Relaxed point defects in TaNbC2 (P63/mmc)

Each is one defect in a periodic cell, named by the atoms that it adds and removes. Nearby atoms may have rearranged, and its site needn't be the most stable one. Unless it was free, the lattice is the bulk crystal's, which may come from another functional.

O in place of one C atom (C35Nb18OTa18), relaxed in r2SCAN:
72
Lattice="-9.3886 0 0 4.6943 -8.1308 0 0 0 10.5198" pbc="T T T"
Ta 1.565 -8.121 0.028
Ta -6.253 -5.424 0.01
Ta -0.006 -5.424 0.01
Ta -7.824 -2.704 0.01
Ta -4.702 -2.715 0.028
Ta -1.557 -2.715 0.028
O -3.13 -7.227 1.212
C -0.023 -7.232 1.258
C 3.152 -7.232 1.258
C -4.679 -4.535 1.258
C -1.58 -4.535 1.258
C 1.565 -4.517 1.263
C -6.267 -1.785 1.258
C -3.13 -1.807 1.276
C 0.007 -1.785 1.258
Nb 1.565 -6.324 2.631
Nb -6.259 -3.614 2.631
Nb -3.13 -3.631 2.627
Nb 0 -3.614 2.631
Nb -4.709 -0.895 2.627
Nb -1.55 -0.895 2.627
Nb -4.708 -6.316 2.679
Nb -1.551 -6.316 2.679
Nb -7.824 -0.919 2.679
C -3.13 -7.227 3.97
C -0.005 -7.215 4
C 3.134 -7.215 4
C -4.703 -4.527 4
C -1.556 -4.527 4
C 1.565 -4.517 4.001
C -6.272 -1.809 4
C -3.13 -1.807 3.995
C 0.013 -1.809 4
Ta -4.689 -8.128 5.262
Ta -1.57 -8.128 5.262
Ta -3.13 -5.427 5.262
Ta 0.007 -5.417 5.267
Ta 3.123 -5.417 5.267
Ta -4.694 -2.71 5.255
Ta -1.565 -2.71 5.255
Ta 1.565 -2.718 5.267
Ta -3.13 -0.001 5.255
C -4.696 -6.323 6.524
C -1.563 -6.323 6.524
C 1.565 -6.325 6.528
C -6.259 -3.613 6.528
C -3.13 -3.612 6.519
C -0.001 -3.613 6.528
C -7.824 -0.905 6.524
C -4.693 -0.904 6.519
C -1.566 -0.904 6.519
Nb -3.13 -7.227 7.904
Nb 0.003 -7.224 7.888
Nb 3.127 -7.224 7.888
Nb -4.699 -4.517 7.888
Nb -1.56 -4.517 7.888
Nb 1.565 -4.517 7.903
Nb -6.261 -1.811 7.888
Nb -3.13 -1.807 7.92
Nb 0.002 -1.811 7.888
C -4.695 -6.324 9.261
C -1.564 -6.324 9.261
C 1.565 -6.322 9.269
C -6.261 -3.615 9.269
C -3.13 -3.606 9.259
C 0.002 -3.615 9.269
C -7.824 -0.904 9.261
C -4.688 -0.907 9.259
C -1.572 -0.907 9.259
Ta -3.13 -5.332 10.419
Ta -6.182 -0.044 10.419
Ta -0.077 -0.044 10.419
